Relaxed structures from a DFT study of the etch step (*O)SiF3 + HF(g) → *OH + SiF4(g) (HF breaking the last Si-O back bond, with a neighbouring group of the surface as the proton's relay; once the site has reacted with 1 HF) on α-quartz SiO2(0001) with 9.7 geminal silanols per nm²

They can include metastable forms and reference structures, such as a clean host or a free molecule. Learned potentials proposed many of the starting structures, and made any amorphous part.

A slab (H28O82Si34), relaxed in r2SCAN+rVV10 with the first 56 atoms held:
144
Lattice="12.8783 0 0 -6.4392 11.153 0 0 0 25" pbc="T T F"
O 4.898 0.035 6
H 0.004 0.703 6.009
O 0.299 1.628 6
H 8.283 2.296 6.009
O 8.578 3.221 6
H 3.683 3.89 6.009
O 3.978 4.815 6
H -0.916 5.483 6.009
O -0.621 6.408 6
H 7.363 7.076 6.009
O 7.658 8.001 6
H 2.764 8.669 6.009
O 3.058 9.595 6
H -1.836 10.263 6.009
H 6.634 0.006 6.192
H 2.035 1.599 6.192
H 10.314 3.192 6.192
H 5.714 4.786 6.192
H 1.115 6.379 6.192
H -3.484 7.972 6.192
H 4.794 9.565 6.192
O 7.541 0.274 6.441
O 2.942 1.867 6.441
O -1.658 3.46 6.441
O 6.621 5.053 6.441
O 2.022 6.647 6.441
O -2.578 8.24 6.441
O 5.701 9.833 6.441
Si 4.106 0.968 7.098
Si -0.493 2.562 7.098
Si 7.786 4.155 7.098
Si 3.187 5.748 7.098
Si -1.413 7.341 7.098
Si 6.866 8.935 7.098
Si 2.267 10.528 7.098
O 9.677 0.513 7.697
O 5.077 2.107 7.697
O 0.478 3.7 7.697
O 8.757 5.293 7.697
O 4.157 6.887 7.697
O -0.442 8.48 7.697
O -5.042 10.073 7.697
O -0.869 1.538 8.291
O 7.41 3.131 8.291
O 2.81 4.724 8.291
O -1.789 6.317 8.291
O 6.49 7.911 8.291
O 1.891 9.504 8.291
O -2.709 11.097 8.291
Si 10.744 0.739 8.89
Si 6.144 2.333 8.89
Si 1.545 3.926 8.89
Si -3.054 5.519 8.89
Si 5.225 7.113 8.89
Si 0.625 8.706 8.89
Si -3.974 10.299 8.89
O 6.656 0.914 9.453
O 2.054 2.529 9.532
O 10.293 4.106 9.496
O 5.692 5.692 9.485
O 1.085 7.288 9.502
O -3.493 8.88 9.468
O 4.783 10.472 9.48
O 10.049 1.573 10.084
O 5.476 3.158 10.107
O 0.847 4.759 10.081
O 9.133 6.378 10.091
O 4.514 7.939 10.079
O -0.054 9.545 10.086
O -4.647 11.138 10.095
Si 1.761 1.471 10.725
Si 10 3.063 10.697
Si 5.421 4.658 10.697
Si 0.808 6.243 10.703
Si -3.754 7.876 10.705
Si 4.455 9.434 10.675
Si -0.099 11.046 10.662
O 4.866 0.135 11.256
O 0.286 1.704 11.342
O 2.986 9.678 11.298
O 8.542 3.283 11.352
O 3.962 4.844 11.366
O -0.642 6.423 11.39
O 7.724 8.205 11.444
O 7.43 0.125 11.835
O -1.75 3.278 11.831
O 6.555 4.916 11.819
O 1.948 6.457 11.831
O -2.589 8.112 11.795
O 5.547 9.628 11.84
O 2.853 1.621 11.918
Si 2.322 10.606 12.446
Si 4.172 0.888 12.507
Si -0.436 2.61 12.468
Si 7.85 4.218 12.478
Si 3.249 5.77 12.483
Si -1.334 7.387 12.49
Si 6.87 9.032 12.536
O 9.819 0.565 12.934
O 0.602 3.732 12.979
O 8.928 5.298 12.993
O 4.298 6.866 13.007
O -0.232 8.462 12.97
O 5.218 1.946 13.128
O -5.133 10.282 13.133
H -3.464 10.535 13.598
H -5.664 10.809 13.748
O -2.603 10.989 13.705
O -0.833 1.714 13.757
O 7.378 3.36 13.76
O 2.801 4.912 13.785
O -1.836 6.611 13.81
O 6.462 8.109 13.789
O 1.929 9.741 13.754
Si 10.76 0.84 14.234
Si 6.186 2.434 14.329
Si 1.49 4.112 14.276
Si -3.027 5.618 14.297
Si 5.22 7.214 14.298
Si 0.638 8.902 14.26
H -1.198 10.069 14.752
O -2.155 4.357 14.851
O 5.026 10.69 14.857
O 2.143 2.826 15.044
O 5.96 5.964 14.999
O 7.005 1.267 15.096
H 10.312 3.521 15.145
O 1.317 7.707 15.11
H 4.599 9.849 15.11
H -0.386 4.851 15.208
H 5.561 5.096 15.205
O -0.331 9.876 15.155
H 6.644 0.37 15.257
H 8.934 1.586 15.305
O 9.896 1.746 15.282
H 4.313 3.158 15.32
O 5.262 3.349 15.328
O 0.575 5.041 15.255
H 7.978 6.269 15.333
H 0.902 6.836 15.26
H 3.339 7.928 15.305
O 4.295 8.103 15.314
O 8.94 6.286 15.443
H 1.575 2.284 15.596

A slab (H28O82Si34), relaxed in r2SCAN+rVV10 with the first 56 atoms held:
144
Lattice="12.8783 0 0 -6.4392 11.153 0 0 0 25" pbc="T T F"
O 4.898 0.035 6
H 0.004 0.703 6.009
O 0.299 1.628 6
H 8.283 2.296 6.009
O 8.578 3.221 6
H 3.683 3.89 6.009
O 3.978 4.815 6
H -0.916 5.483 6.009
O -0.621 6.408 6
H 7.363 7.076 6.009
O 7.658 8.001 6
H 2.764 8.669 6.009
O 3.058 9.595 6
H -1.836 10.263 6.009
H 6.634 0.006 6.192
H 2.035 1.599 6.192
H 10.314 3.192 6.192
H 5.714 4.786 6.192
H 1.115 6.379 6.192
H -3.484 7.972 6.192
H 4.794 9.565 6.192
O 7.541 0.274 6.441
O 2.942 1.867 6.441
O -1.658 3.46 6.441
O 6.621 5.053 6.441
O 2.022 6.647 6.441
O -2.578 8.24 6.441
O 5.701 9.833 6.441
Si 4.106 0.968 7.098
Si -0.493 2.562 7.098
Si 7.786 4.155 7.098
Si 3.187 5.748 7.098
Si -1.413 7.341 7.098
Si 6.866 8.935 7.098
Si 2.267 10.528 7.098
O 9.677 0.513 7.697
O 5.077 2.107 7.697
O 0.478 3.7 7.697
O 8.757 5.293 7.697
O 4.157 6.887 7.697
O -0.442 8.48 7.697
O -5.042 10.073 7.697
O -0.869 1.538 8.291
O 7.41 3.131 8.291
O 2.81 4.724 8.291
O -1.789 6.317 8.291
O 6.49 7.911 8.291
O 1.891 9.504 8.291
O -2.709 11.097 8.291
Si 10.744 0.739 8.89
Si 6.144 2.333 8.89
Si 1.545 3.926 8.89
Si -3.054 5.519 8.89
Si 5.225 7.113 8.89
Si 0.625 8.706 8.89
Si -3.974 10.299 8.89
O 6.656 0.913 9.453
O 2.053 2.529 9.533
O 10.293 4.106 9.498
O 5.693 5.692 9.486
O 1.088 7.287 9.498
O -3.496 8.88 9.471
O 4.782 10.471 9.48
O 10.051 1.574 10.085
O 5.476 3.158 10.107
O 0.847 4.759 10.082
O 9.132 6.378 10.092
O 4.515 7.939 10.08
O -0.055 9.543 10.086
O -4.648 11.139 10.095
Si 1.759 1.47 10.725
Si 10.002 3.064 10.7
Si 5.422 4.658 10.697
Si 0.809 6.244 10.699
Si -3.757 7.875 10.706
Si 4.455 9.434 10.675
Si -0.102 11.045 10.661
O 4.863 0.135 11.252
O 0.284 1.701 11.344
O 2.985 9.679 11.299
O 8.544 3.281 11.357
O 3.962 4.845 11.365
O -0.643 6.427 11.381
O 7.722 8.2 11.449
O 7.426 0.123 11.836
O -1.747 3.28 11.835
O 6.556 4.915 11.819
O 1.947 6.46 11.827
O -2.592 8.111 11.797
O 5.547 9.63 11.84
O 2.85 1.62 11.919
Si 2.319 10.605 12.446
Si 4.17 0.886 12.505
Si -0.435 2.606 12.472
Si 7.849 4.217 12.482
Si 3.248 5.774 12.479
Si -1.332 7.388 12.484
Si 6.869 9.032 12.538
O 9.813 0.567 12.934
O 0.609 3.721 12.988
O 8.927 5.294 13
O 4.297 6.87 13.002
O -0.233 8.466 12.964
O 5.216 1.945 13.124
O -5.13 10.282 13.129
H -3.465 10.534 13.596
H -5.658 10.826 13.731
O -2.602 10.985 13.702
O -0.838 1.71 13.759
O 7.372 3.359 13.763
O 2.798 4.918 13.782
O -1.823 6.604 13.803
O 6.455 8.116 13.793
O 1.927 9.741 13.756
Si 10.749 0.845 14.235
Si 6.177 2.435 14.329
Si 1.495 4.11 14.283
Si -3.026 5.63 14.299
Si 5.215 7.216 14.298
Si 0.635 8.902 14.257
H -1.203 10.063 14.752
O -2.169 4.37 14.876
O 5.002 10.696 14.873
O 5.956 5.964 14.996
O 6.993 1.27 15.103
O 2.166 2.835 15.057
H 10.297 3.526 15.146
O 1.313 7.702 15.104
H 4.574 9.852 15.114
H -0.387 4.839 15.214
H 5.555 5.097 15.199
O -0.336 9.871 15.155
H 6.634 0.372 15.26
H 8.923 1.6 15.298
O 9.884 1.764 15.274
H 4.296 3.164 15.303
O 5.246 3.35 15.322
O 0.574 5.026 15.267
H 7.983 6.292 15.329
H 0.893 6.835 15.26
H 3.329 7.918 15.302
O 4.285 8.098 15.315
O 8.945 6.342 15.423
H 1.625 2.342 15.678
